Relaxed structures from a DFT study of Ni(CH3C(CH2)CH3)(tmeda)Cl adsorbed on Al/Ni-terminated NiAl(110)

They can include metastable forms and reference structures, such as a clean host or a free molecule. Learned potentials proposed many of the starting structures, and made any amorphous part.

A slab (Al56C10ClH24N2Ni57, net moment 0.6 μB), relaxed in rev-vdW-DF2 with the first 56 atoms held:
150
Lattice="14.112 0 0 -4.704 11.6418 0 0 0 27.5" pbc="T T F"
Ni 0 0 6
Ni 7.056 0 6
Al 4.704 0.832 6
Al 11.76 0.832 6
Ni 2.352 1.663 6
Ni 9.408 1.663 6
Al 0 2.495 6
Al 7.056 2.495 6
Ni 4.704 3.326 6
Ni 11.76 3.326 6
Al 2.352 4.158 6
Al 9.408 4.158 6
Ni 0 4.989 6
Ni 7.056 4.989 6
Al -2.352 5.821 6
Al 4.704 5.821 6
Ni 2.352 6.652 6
Ni 9.408 6.652 6
Al 0 7.484 6
Al 7.056 7.484 6
Ni -2.352 8.316 6
Ni 4.704 8.316 6
Al 2.352 9.147 6
Al 9.408 9.147 6
Ni 0 9.979 6
Ni 7.056 9.979 6
Al -2.352 10.81 6
Al 4.704 10.81 6
Ni 3.528 0 8.037
Ni 10.584 0 8.037
Al 1.176 0.832 8.037
Al 8.232 0.832 8.037
Ni 5.88 1.663 8.037
Ni 12.936 1.663 8.037
Al 3.528 2.495 8.037
Al 10.584 2.495 8.037
Ni 1.176 3.326 8.037
Ni 8.232 3.326 8.037
Al -1.176 4.158 8.037
Al 5.88 4.158 8.037
Ni 3.528 4.989 8.037
Ni 10.584 4.989 8.037
Al 1.176 5.821 8.037
Al 8.232 5.821 8.037
Ni -1.176 6.652 8.037
Ni 5.88 6.652 8.037
Al 3.528 7.484 8.037
Al 10.584 7.484 8.037
Ni 1.176 8.316 8.037
Ni 8.232 8.316 8.037
Al -1.176 9.147 8.037
Al 5.88 9.147 8.037
Ni -3.528 9.979 8.037
Ni 3.528 9.979 8.037
Al 1.176 10.81 8.037
Al 8.232 10.81 8.037
Ni 0.005 0.003 10.041
Ni 2.355 1.662 10.044
Ni 9.405 1.658 10.045
Ni 4.706 3.324 10.043
Ni 11.757 3.32 10.039
Ni 0.009 4.987 10.036
Ni 7.052 4.979 10.033
Ni 2.36 6.651 10.043
Ni 4.705 8.313 10.045
Ni 0.014 9.985 10.025
Ni 7.05 9.974 10.032
Ni 2.355 11.639 10.044
Al 4.708 0.834 10.072
Al 11.761 0.828 10.073
Al 0.002 2.493 10.076
Al 7.056 2.489 10.073
Al 2.357 4.155 10.075
Al 9.405 4.15 10.067
Al -2.348 5.809 10.066
Al 4.704 5.816 10.073
Ni 9.415 6.659 10.064
Al 0.011 7.487 10.06
Al 7.045 7.473 10.053
Ni -2.362 8.307 10.093
Al 2.358 9.146 10.073
Al 9.413 9.15 10.091
Al -2.346 10.811 10.076
Al 4.704 10.807 10.074
Ni 3.544 0.006 11.998
Ni 5.883 1.66 12.003
Ni 12.941 1.66 12.001
Ni 1.182 3.326 12.002
Ni 8.232 3.308 12
Ni 3.535 4.984 12.003
Ni 10.587 4.971 11.991
Ni -1.156 6.644 11.967
Ni 5.879 6.646 11.997
Ni 1.195 8.306 11.997
Ni 8.177 8.284 11.96
Ni -3.499 10.005 12.012
Ni 3.53 9.974 12.002
Ni 5.874 11.637 12
Al 8.222 5.79 12.146
Al -1.122 9.156 12.147
Al 1.184 0.839 12.199
Al 8.232 0.823 12.201
Al 3.532 2.493 12.2
Al 10.588 2.486 12.193
Al -1.173 4.153 12.185
Al 5.883 4.153 12.199
Al 1.186 5.815 12.19
Al 10.599 7.433 12.25
Al 3.536 7.477 12.203
Al 5.873 9.146 12.206
Al 1.183 10.806 12.202
Al 8.217 10.814 12.157
Cl 10.412 8.46 14.366
H -1.526 6.714 14.645
H 8.382 6.728 14.812
H 10.421 5.565 14.89
H 9.166 10.598 15.524
C -1.023 6.947 15.593
H -0.751 8.011 15.586
H 7.648 5.338 15.68
H -0.104 6.331 15.66
C 8.143 6.321 15.802
H 9.9 4.227 15.937
C 10.316 5.255 15.944
H -1.735 4.624 16.091
H 7.769 9.665 16.106
H 7.453 7.016 16.299
C 8.627 10.281 16.426
C 11.668 5.274 16.637
N 9.378 6.201 16.603
H -2.726 10.367 16.595
N -1.923 6.667 16.731
Ni 10.492 7.942 16.744
H 8.209 11.187 16.905
C 9.525 9.551 17.4
C -3.174 9.731 17.367
H 11.582 4.865 17.655
H 8.578 4.703 17.901
C 9.01 5.722 17.951
H -0.319 6.144 18.049
C -1.166 6.855 17.983
H -0.773 7.879 18.014
H -2.603 9.682 18.304
H 8.267 6.402 18.381
H 9.884 5.705 18.614
H 7.909 8.685 18.579
C 8.849 9.244 18.721
H -1.826 6.708 18.849
H 8.579 10.184 19.24
H 9.496 8.668 19.401

A slab (Al56C10ClH24N2Ni57, net moment 0.9 μB), relaxed in rev-vdW-DF2 with the first 56 atoms held:
150
Lattice="14.112 0 0 -4.704 11.6418 0 0 0 27.5" pbc="T T F"
Ni 0 0 6
Ni 7.056 0 6
Al 4.704 0.832 6
Al 11.76 0.832 6
Ni 2.352 1.663 6
Ni 9.408 1.663 6
Al 0 2.495 6
Al 7.056 2.495 6
Ni 4.704 3.326 6
Ni 11.76 3.326 6
Al 2.352 4.158 6
Al 9.408 4.158 6
Ni 0 4.989 6
Ni 7.056 4.989 6
Al -2.352 5.821 6
Al 4.704 5.821 6
Ni 2.352 6.652 6
Ni 9.408 6.652 6
Al 0 7.484 6
Al 7.056 7.484 6
Ni -2.352 8.316 6
Ni 4.704 8.316 6
Al 2.352 9.147 6
Al 9.408 9.147 6
Ni 0 9.979 6
Ni 7.056 9.979 6
Al -2.352 10.81 6
Al 4.704 10.81 6
Ni 3.528 0 8.037
Ni 10.584 0 8.037
Al 1.176 0.832 8.037
Al 8.232 0.832 8.037
Ni 5.88 1.663 8.037
Ni 12.936 1.663 8.037
Al 3.528 2.495 8.037
Al 10.584 2.495 8.037
Ni 1.176 3.326 8.037
Ni 8.232 3.326 8.037
Al -1.176 4.158 8.037
Al 5.88 4.158 8.037
Ni 3.528 4.989 8.037
Ni 10.584 4.989 8.037
Al 1.176 5.821 8.037
Al 8.232 5.821 8.037
Ni -1.176 6.652 8.037
Ni 5.88 6.652 8.037
Al 3.528 7.484 8.037
Al 10.584 7.484 8.037
Ni 1.176 8.316 8.037
Ni 8.232 8.316 8.037
Al -1.176 9.147 8.037
Al 5.88 9.147 8.037
Ni -3.528 9.979 8.037
Ni 3.528 9.979 8.037
Al 1.176 10.81 8.037
Al 8.232 10.81 8.037
Ni 0 0.002 10.045
Ni 2.348 1.663 10.044
Ni 4.695 3.327 10.03
Ni 11.764 3.331 10.035
Ni 0 4.991 10.044
Ni 7.059 4.995 10.031
Ni 2.35 6.652 10.047
Ni 9.411 6.656 10.041
Ni -2.354 8.316 10.045
Ni 4.702 8.308 10.033
Ni -0.008 9.976 10.032
Ni 7.063 9.978 10.032
Ni 7.071 0.011 10.075
Al 4.699 0.828 10.065
Al 11.764 0.838 10.063
Ni 9.394 1.653 10.08
Al 0.001 2.497 10.075
Al 7.052 2.498 10.067
Al 2.349 4.159 10.076
Al 9.414 4.16 10.064
Al -2.35 5.823 10.074
Al 4.702 5.82 10.076
Al -0.003 7.483 10.075
Al 7.055 7.488 10.075
Al 2.345 9.145 10.061
Al 9.409 9.149 10.076
Al -2.356 10.81 10.074
Al 4.706 10.807 10.079
Ni 3.521 0.004 11.996
Ni 10.6 0.015 11.974
Ni 5.874 1.666 11.978
Ni 12.936 1.662 11.997
Ni 1.173 3.329 12.004
Ni 8.231 3.331 11.975
Ni 3.524 4.992 12.003
Ni 10.581 4.997 11.997
Ni -1.178 6.655 12.002
Ni 5.878 6.656 12.001
Ni 1.177 8.313 11.996
Ni 8.23 8.321 12.001
Ni -3.529 9.981 12.004
Ni 3.51 9.968 11.973
Al 1.173 0.834 12.2
Al 3.526 2.499 12.186
Al 10.597 2.511 12.174
Al -1.179 4.159 12.198
Al 5.876 4.159 12.164
Al 1.173 5.822 12.198
Al 8.229 5.827 12.174
Al 3.529 7.486 12.198
Al 10.582 7.488 12.198
Al -1.176 9.15 12.197
Al 5.876 9.154 12.185
Al 1.157 10.8 12.153
Al 8.23 10.811 12.199
Al 8.217 0.844 12.382
Cl 8.467 0.576 14.721
H 5.579 0.943 14.73
H 8.53 3.384 14.695
H 6.322 3.016 14.978
H 8.326 4.987 15.465
C 5.28 0.41 15.642
H 1.018 11.047 15.606
H 4.176 0.326 15.652
C 8.57 3.923 15.651
C 6.246 3.389 16.013
H 5.89 4.437 15.957
H 9.588 3.854 16.055
H 5.682 10.893 16.318
H 4.269 2.591 16.363
H 11.054 1.781 16.461
N 7.609 3.329 16.602
N 5.763 1.129 16.84
C 5.281 2.533 16.807
Ni 7.888 1.254 16.865
H 4.451 10.265 17.438
C 5.308 10.95 17.35
C 10.774 1.716 17.525
C 9.654 0.727 17.74
H 7.376 5.137 17.701
H 5.203 2.894 17.843
H 10.518 2.722 17.885
C 7.668 4.083 17.867
C 5.259 0.438 18.041
H 6.109 10.576 18.015
H 0.924 11.046 18.044
H 4.152 0.417 18.052
H 11.677 1.388 18.072
H 8.694 4.059 18.254
H 7.006 3.639 18.62
C 8.628 0.956 18.68
H 5.623 0.945 18.943
H 8.121 0.099 19.141
H 8.628 1.867 19.287

A slab (Al56C10ClH24N2Ni57, net moment 0.6 μB), relaxed in rev-vdW-DF2 with the first 56 atoms held:
150
Lattice="14.112 0 0 -4.704 11.6418 0 0 0 27.5" pbc="T T F"
Ni 0 0 6
Ni 7.056 0 6
Al 4.704 0.832 6
Al 11.76 0.832 6
Ni 2.352 1.663 6
Ni 9.408 1.663 6
Al 0 2.495 6
Al 7.056 2.495 6
Ni 4.704 3.326 6
Ni 11.76 3.326 6
Al 2.352 4.158 6
Al 9.408 4.158 6
Ni 0 4.989 6
Ni 7.056 4.989 6
Al -2.352 5.821 6
Al 4.704 5.821 6
Ni 2.352 6.652 6
Ni 9.408 6.652 6
Al 0 7.484 6
Al 7.056 7.484 6
Ni -2.352 8.316 6
Ni 4.704 8.316 6
Al 2.352 9.147 6
Al 9.408 9.147 6
Ni 0 9.979 6
Ni 7.056 9.979 6
Al -2.352 10.81 6
Al 4.704 10.81 6
Ni 3.528 0 8.037
Ni 10.584 0 8.037
Al 1.176 0.832 8.037
Al 8.232 0.832 8.037
Ni 5.88 1.663 8.037
Ni 12.936 1.663 8.037
Al 3.528 2.495 8.037
Al 10.584 2.495 8.037
Ni 1.176 3.326 8.037
Ni 8.232 3.326 8.037
Al -1.176 4.158 8.037
Al 5.88 4.158 8.037
Ni 3.528 4.989 8.037
Ni 10.584 4.989 8.037
Al 1.176 5.821 8.037
Al 8.232 5.821 8.037
Ni -1.176 6.652 8.037
Ni 5.88 6.652 8.037
Al 3.528 7.484 8.037
Al 10.584 7.484 8.037
Ni 1.176 8.316 8.037
Ni 8.232 8.316 8.037
Al -1.176 9.147 8.037
Al 5.88 9.147 8.037
Ni -3.528 9.979 8.037
Ni 3.528 9.979 8.037
Al 1.176 10.81 8.037
Al 8.232 10.81 8.037
Ni 0.002 -0.001 10.045
Ni 2.353 1.659 10.042
Ni 9.406 1.656 10.039
Ni 4.694 3.311 10.024
Ni 11.77 3.327 10.038
Ni 0.007 4.987 10.044
Ni 2.354 6.647 10.044
Ni -2.341 8.317 10.032
Ni 4.701 8.309 10.038
Ni 0.003 9.972 10.043
Ni 7.063 9.982 10.035
Ni 2.35 11.632 10.044
Al 4.702 0.822 10.072
Al 11.763 0.831 10.075
Al 0.004 2.492 10.076
Al 7.051 2.482 10.061
Al 9.417 4.145 10.066
Al 2.351 4.152 10.073
Ni 7.069 4.996 10.077
Al -2.342 5.824 10.063
Al 4.7 5.813 10.068
Ni 9.4 6.647 10.082
Al 0.006 7.481 10.073
Al 7.057 7.482 10.091
Al 2.353 9.14 10.074
Al 9.419 9.151 10.065
Al -2.348 10.81 10.074
Al 4.705 10.806 10.073
Ni 10.591 0.001 12
Ni 5.879 1.636 11.997
Ni 12.942 1.662 12.003
Ni 1.182 3.319 12.004
Ni 8.232 3.297 11.98
Ni 3.523 4.975 11.999
Ni 10.606 4.983 11.979
Ni -1.159 6.642 11.997
Ni 5.842 6.628 11.994
Ni 1.178 8.307 12.002
Ni 8.275 8.349 11.983
Ni -3.517 9.981 12
Ni 3.525 9.969 11.999
Ni -1.172 11.634 12.003
Al 5.86 4.113 12.118
Al 1.181 0.827 12.2
Al 8.236 0.818 12.194
Al 3.53 2.484 12.198
Al 10.588 2.492 12.186
Al -1.164 4.15 12.195
Al 1.184 5.812 12.204
Al 8.27 5.761 12.24
Al 3.521 7.476 12.205
Al 10.626 7.489 12.165
Al -1.17 9.141 12.2
Al 5.874 9.161 12.152
Al 1.176 10.796 12.201
Al 8.238 10.816 12.203
Cl 7.606 6.544 14.347
H 10.158 5.332 14.668
H 6.561 3.959 14.763
H 8.743 3.625 15.131
H 5.229 4.933 15.431
H 6.202 8.559 15.505
C 5.891 4.079 15.624
H 5.289 3.155 15.727
H 11.417 4.638 15.729
C 10.546 5.323 15.695
H 10.872 6.339 15.958
C 8.961 3.568 16.211
H 9.719 2.769 16.349
H 8.589 8.513 16.262
H 4.937 7.719 16.432
C 5.829 8.364 16.519
H 7.285 2.268 16.648
N 9.492 4.888 16.628
Ni 7.798 6.111 16.737
N 6.689 4.319 16.845
H 5.486 9.327 16.942
C 7.701 3.234 16.991
C 8.274 7.95 17.148
C 6.887 7.751 17.41
H 4.995 5.062 17.852
H 10.873 4.083 18.048
C 5.774 4.304 18.002
C 10.063 4.836 17.988
H 8.976 8 17.991
H 7.93 3.126 18.061
H 5.29 3.314 18.11
H 10.476 5.823 18.234
H 9.293 4.592 18.731
H 6.325 4.54 18.922
H 5.489 7.047 18.936
C 6.438 7.599 18.852
H 6.264 8.596 19.299
H 7.191 7.089 19.473

A slab (Al56C10ClH24N2Ni57, net moment 0.9 μB), relaxed in rev-vdW-DF2 with the first 56 atoms held:
150
Lattice="14.112 0 0 -4.704 11.6418 0 0 0 27.5" pbc="T T F"
Ni 0 0 6
Ni 7.056 0 6
Al 4.704 0.832 6
Al 11.76 0.832 6
Ni 2.352 1.663 6
Ni 9.408 1.663 6
Al 0 2.495 6
Al 7.056 2.495 6
Ni 4.704 3.326 6
Ni 11.76 3.326 6
Al 2.352 4.158 6
Al 9.408 4.158 6
Ni 0 4.989 6
Ni 7.056 4.989 6
Al -2.352 5.821 6
Al 4.704 5.821 6
Ni 2.352 6.652 6
Ni 9.408 6.652 6
Al 0 7.484 6
Al 7.056 7.484 6
Ni -2.352 8.316 6
Ni 4.704 8.316 6
Al 2.352 9.147 6
Al 9.408 9.147 6
Ni 0 9.979 6
Ni 7.056 9.979 6
Al -2.352 10.81 6
Al 4.704 10.81 6
Ni 3.528 0 8.037
Ni 10.584 0 8.037
Al 1.176 0.832 8.037
Al 8.232 0.832 8.037
Ni 5.88 1.663 8.037
Ni 12.936 1.663 8.037
Al 3.528 2.495 8.037
Al 10.584 2.495 8.037
Ni 1.176 3.326 8.037
Ni 8.232 3.326 8.037
Al -1.176 4.158 8.037
Al 5.88 4.158 8.037
Ni 3.528 4.989 8.037
Ni 10.584 4.989 8.037
Al 1.176 5.821 8.037
Al 8.232 5.821 8.037
Ni -1.176 6.652 8.037
Ni 5.88 6.652 8.037
Al 3.528 7.484 8.037
Al 10.584 7.484 8.037
Ni 1.176 8.316 8.037
Ni 8.232 8.316 8.037
Al -1.176 9.147 8.037
Al 5.88 9.147 8.037
Ni -3.528 9.979 8.037
Ni 3.528 9.979 8.037
Al 1.176 10.81 8.037
Al 8.232 10.81 8.037
Ni 0.001 0 10.046
Ni 2.351 1.661 10.044
Ni 9.405 1.657 10.031
Ni 4.7 3.322 10.035
Ni 11.767 3.325 10.03
Ni 0.004 4.99 10.042
Ni 2.352 6.651 10.045
Ni -2.345 8.319 10.032
Ni 4.697 8.316 10.032
Ni 0.002 9.978 10.045
Ni 7.057 9.987 10.033
Ni 2.349 11.639 10.042
Al 4.702 0.829 10.074
Al 11.761 0.832 10.076
Al 0.003 2.494 10.076
Al 7.05 2.492 10.065
Al 2.351 4.155 10.075
Al 9.412 4.154 10.067
Ni 7.071 4.999 10.076
Al -2.348 5.825 10.064
Al 4.7 5.815 10.062
Ni 9.391 6.642 10.079
Al 0.004 7.485 10.074
Al 7.053 7.487 10.079
Al 2.351 9.146 10.076
Al 9.415 9.15 10.061
Al -2.349 10.811 10.075
Al 4.704 10.807 10.076
Ni 5.883 1.655 11.997
Ni 12.939 1.661 12.003
Ni 1.18 3.323 12.004
Ni 8.235 3.321 11.977
Ni 3.527 4.99 11.996
Ni 10.588 4.987 11.976
Ni -1.169 6.648 11.995
Ni 5.864 6.638 11.974
Ni 1.176 8.314 12.004
Ni 8.25 8.328 11.973
Ni -3.529 9.982 11.997
Ni 3.529 9.975 12.001
Ni -1.175 11.64 12.002
Ni 5.882 11.638 12.002
Al 1.179 0.831 12.198
Al 8.236 0.827 12.179
Al 3.531 2.493 12.197
Al 10.586 2.493 12.167
Al 5.867 4.143 12.167
Al -1.173 4.153 12.18
Al 1.177 5.818 12.199
Al 3.529 7.484 12.198
Al 10.604 7.495 12.159
Al -1.176 9.145 12.198
Al 5.883 9.141 12.185
Al 1.177 10.807 12.198
Al 8.231 10.809 12.199
Al 8.241 5.806 12.385
H 8.044 3.268 14.678
Cl 8.086 6.161 14.721
H 10.883 5.872 14.757
H 10.219 3.736 14.968
H 7.253 1.927 15.563
C 7.476 3.012 15.583
H 6.533 3.576 15.557
H -1.686 5.452 15.554
C 11.398 5.825 15.725
H 11.555 3.098 15.955
C 10.559 3.583 16.006
H -2.664 6.833 16.156
H 9.508 1.714 16.28
H 6.961 8.194 16.333
H 9.556 8.536 16.532
N 10.66 4.925 16.635
C 9.574 2.71 16.758
N 8.243 3.368 16.795
Ni 8.629 5.457 16.868
H 6.164 7.03 17.416
C 6.951 7.798 17.358
C 9.432 8.253 17.59
H 9.909 2.551 17.793
H -1.718 4.427 17.767
C 8.308 7.262 17.767
C 11.384 4.853 17.917
H 7.324 1.832 17.965
C 7.484 2.928 17.98
H 6.504 3.424 17.986
H 10.39 7.869 17.968
H 6.663 8.625 18.034
H 9.206 9.183 18.146
H 11.486 5.864 18.33
H 10.836 4.239 18.642
C 8.389 6.199 18.691
H 8.024 3.205 18.894
H 7.468 5.796 19.128
H 9.282 6.077 19.313
